Relaxed structures: Fm-3m LiF(100) on Pm-3m ScF3(110)

6 cells of LiF(100) on 2 of ScF3(110), with [001] along [001]; the film is strained by +1.6% and −4.2% in the plane and +1.2% along its normal. The learned potential PET-MAD placed the film on the substrate, for up to three pairs of terminations. DFT then relaxed up to 6 Å on each side of the interface, with the rest of the substrate held and the rest of the film rigid, and the same atoms of each slab alone.

The interface (96 F, 54 Li and 14 Sc atoms), relaxed in r2SCAN+rVV10:
164
Lattice="4.0316 0 0 0 11.403 0 0 0 51.2" pbc="T T F"
F 0 0.717 6.887
F 0 6.419 6.887
Sc 0.005 0.013 8.575
F 2.02 5.467 8.605
Sc 0.005 5.714 8.575
F 2.02 11.169 8.605
F 4.031 4.084 9.806
F 4.031 9.786 9.806
F 0.001 1.382 9.98
F 0.001 7.084 9.98
Sc 0.003 2.854 11.366
F 2.018 2.85 11.392
Sc 0.003 8.555 11.366
F 2.018 8.552 11.392
F 0 1.425 12.783
F 0 4.276 12.783
F 0 7.127 12.783
F 0 9.978 12.783
Sc 0 0 14.208
F 2.016 0 14.208
Sc 0 5.702 14.208
F 2.016 5.702 14.208
F 0 1.425 15.634
F 0 4.276 15.634
F 0 7.127 15.634
F 0 9.978 15.634
Sc 0 2.851 17.059
F 2.016 2.851 17.059
Sc 0 8.552 17.059
F 2.016 8.552 17.059
F 0 1.425 18.484
F 0 4.276 18.484
F 0 7.127 18.484
F 0 9.978 18.484
Sc 0 0 19.91
F 2.016 0 19.91
Sc 0 5.702 19.91
F 2.016 5.702 19.91
F 0 1.425 21.335
F 0 4.276 21.335
F 0 7.127 21.335
F 0 9.978 21.335
F 2.123 2.834 22.748
F 1.91 8.536 22.747
Sc 0.107 2.84 22.763
Sc 3.926 8.54 22.763
F 4.012 1.168 23.903
F 0.024 6.869 23.904
F 0.448 4.151 24.288
F 3.586 9.852 24.287
Sc 3.364 0.107 25.483
Sc 0.669 5.809 25.487
F 2.707 5.481 25.829
F 1.327 11.182 25.828
F 3.09 1.86 26.19
F 0.944 7.562 26.191
F 0.819 5.283 27.549
F 3.217 10.983 27.544
Li 2.913 5.386 27.949
Li 1.127 11.086 27.932
Li 3.017 1.721 28.044
Li 1.021 7.424 28.044
F 1.035 1.545 28.227
Li 0.963 3.422 28.172
F 3.002 7.25 28.227
Li 3.075 9.125 28.174
F 2.95 3.563 28.274
F 1.087 9.267 28.275
Li 1.015 1.581 30.149
Li 3.022 7.285 30.15
F 3.034 1.565 30.174
F 0.983 3.53 30.18
Li 3.003 3.505 30.173
F 3 5.401 30.224
F 1.003 7.267 30.175
Li 1.034 9.209 30.174
F 3.054 9.232 30.181
F 1.036 11.103 30.231
Li 0.98 5.405 30.335
Li 3.057 11.106 30.338
F 1.012 1.601 32.215
Li 3.028 1.609 32.212
Li 1.002 3.487 32.217
F 3.018 3.497 32.214
F 1.001 5.399 32.239
Li 3.015 5.401 32.224
Li 1.008 7.311 32.211
F 3.025 7.302 32.214
F 1.019 9.198 32.215
Li 3.035 9.188 32.218
Li 1.022 11.103 32.225
F 3.036 11.1 32.241
Li 1.011 1.598 34.233
F 3.026 1.598 34.233
F 1.011 3.498 34.233
Li 3.026 3.498 34.233
Li 1.011 5.399 34.233
F 3.026 5.399 34.233
F 1.011 7.3 34.233
Li 3.026 7.3 34.233
Li 1.011 9.2 34.233
F 3.026 9.2 34.233
F 1.011 11.101 34.233
Li 3.026 11.101 34.233
F 1.011 1.598 36.24
Li 3.026 1.598 36.24
Li 1.011 3.498 36.24
F 3.026 3.498 36.24
F 1.011 5.399 36.24
Li 3.026 5.399 36.24
Li 1.011 7.3 36.24
F 3.026 7.3 36.24
F 1.011 9.2 36.24
Li 3.026 9.2 36.24
Li 1.011 11.101 36.24
F 3.026 11.101 36.24
Li 1.011 1.598 38.247
F 3.026 1.598 38.247
F 1.011 3.498 38.247
Li 3.026 3.498 38.247
Li 1.011 5.399 38.247
F 3.026 5.399 38.247
F 1.011 7.3 38.247
Li 3.026 7.3 38.247
Li 1.011 9.2 38.247
F 3.026 9.2 38.247
F 1.011 11.101 38.247
Li 3.026 11.101 38.247
F 1.011 1.598 40.255
Li 3.026 1.598 40.255
Li 1.011 3.498 40.255
F 3.026 3.498 40.255
F 1.011 5.399 40.255
Li 3.026 5.399 40.255
Li 1.011 7.3 40.255
F 3.026 7.3 40.255
F 1.011 9.2 40.255
Li 3.026 9.2 40.255
Li 1.011 11.101 40.255
F 3.026 11.101 40.255
Li 1.018 1.597 42.273
F 3.027 1.598 42.265
F 1.011 3.499 42.265
Li 3.034 3.498 42.273
Li 1.018 5.398 42.273
F 3.027 5.399 42.265
F 1.011 7.3 42.265
Li 3.034 7.299 42.273
Li 1.018 9.199 42.273
F 3.027 9.2 42.265
F 1.011 11.101 42.265
Li 3.034 11.1 42.273
Li 3.03 1.596 44.226
Li 1.014 3.496 44.226
Li 3.03 5.397 44.226
Li 1.014 7.297 44.226
Li 3.03 9.198 44.226
Li 1.014 11.098 44.226
F 1.013 1.599 44.309
F 3.029 3.499 44.309
F 1.013 5.399 44.309
F 3.029 7.3 44.309
F 1.013 9.2 44.309
F 3.029 11.101 44.309

The strained slab of Fm-3m LiF(100) alone (54 F and 54 Li atoms), relaxed in r2SCAN+rVV10:
108
Lattice="4.0316 0 0 0 11.403 0 0 0 30.24" pbc="T T F"
F 1.012 1.602 7.065
Li 3.029 1.601 7.124
Li 1.013 3.502 7.124
F 3.027 3.502 7.065
F 1.012 5.403 7.064
Li 3.029 5.402 7.125
Li 1.014 7.302 7.124
F 3.027 7.303 7.065
F 1.012 9.204 7.065
Li 3.029 9.203 7.124
Li 1.013 11.103 7.125
F 3.027 11.104 7.064
Li 1.011 1.602 9.084
F 3.027 1.602 9.096
F 1.012 3.503 9.096
Li 3.027 3.502 9.084
Li 1.011 5.402 9.086
F 3.027 5.403 9.096
F 1.012 7.303 9.096
Li 3.027 7.303 9.084
Li 1.011 9.203 9.084
F 3.027 9.204 9.096
F 1.011 11.104 9.096
Li 3.027 11.104 9.086
F 1.011 1.602 11.105
Li 3.026 1.602 11.105
Li 1.01 3.503 11.105
F 3.027 3.503 11.105
F 1.011 5.403 11.105
Li 3.026 5.403 11.105
Li 1.01 7.304 11.105
F 3.027 7.304 11.105
F 1.011 9.204 11.105
Li 3.026 9.204 11.105
Li 1.01 11.104 11.105
F 3.027 11.105 11.105
Li 1.01 1.603 13.115
F 3.026 1.603 13.115
F 1.01 3.503 13.115
Li 3.026 3.503 13.115
Li 1.01 5.404 13.115
F 3.026 5.404 13.115
F 1.01 7.304 13.115
Li 3.026 7.304 13.115
Li 1.01 9.205 13.115
F 3.026 9.205 13.115
F 1.01 11.105 13.115
Li 3.026 11.105 13.115
F 1.01 1.603 15.122
Li 3.026 1.603 15.122
Li 1.01 3.503 15.122
F 3.026 3.503 15.122
F 1.01 5.404 15.122
Li 3.026 5.404 15.122
Li 1.01 7.304 15.122
F 3.026 7.304 15.122
F 1.01 9.205 15.122
Li 3.026 9.205 15.122
Li 1.01 11.105 15.122
F 3.026 11.105 15.122
Li 1.01 1.603 17.129
F 3.026 1.603 17.129
F 1.01 3.503 17.129
Li 3.026 3.503 17.129
Li 1.01 5.404 17.129
F 3.026 5.404 17.129
F 1.01 7.304 17.129
Li 3.026 7.304 17.129
Li 1.01 9.205 17.129
F 3.026 9.205 17.129
F 1.01 11.105 17.129
Li 3.026 11.105 17.129
F 1.01 1.603 19.137
Li 3.026 1.603 19.137
Li 1.01 3.503 19.137
F 3.026 3.503 19.137
F 1.01 5.404 19.137
Li 3.026 5.404 19.137
Li 1.01 7.304 19.137
F 3.026 7.304 19.137
F 1.01 9.205 19.137
Li 3.026 9.205 19.137
Li 1.01 11.105 19.137
F 3.026 11.105 19.137
F 3.026 1.603 21.147
F 1.011 3.504 21.147
F 3.026 5.404 21.147
F 1.011 7.305 21.147
F 3.026 9.205 21.147
F 1.011 11.106 21.147
Li 1.018 1.602 21.155
Li 3.033 3.503 21.155
Li 1.018 5.403 21.155
Li 3.033 7.304 21.155
Li 1.018 9.204 21.155
Li 3.033 11.105 21.155
Li 3.029 1.601 23.109
Li 1.013 3.501 23.109
Li 3.029 5.402 23.109
Li 1.013 7.302 23.109
Li 3.029 9.203 23.109
Li 1.013 11.103 23.109
F 1.012 1.603 23.191
F 3.028 3.504 23.191
F 1.012 5.404 23.191
F 3.028 7.305 23.191
F 1.012 9.206 23.191
F 3.028 11.106 23.191
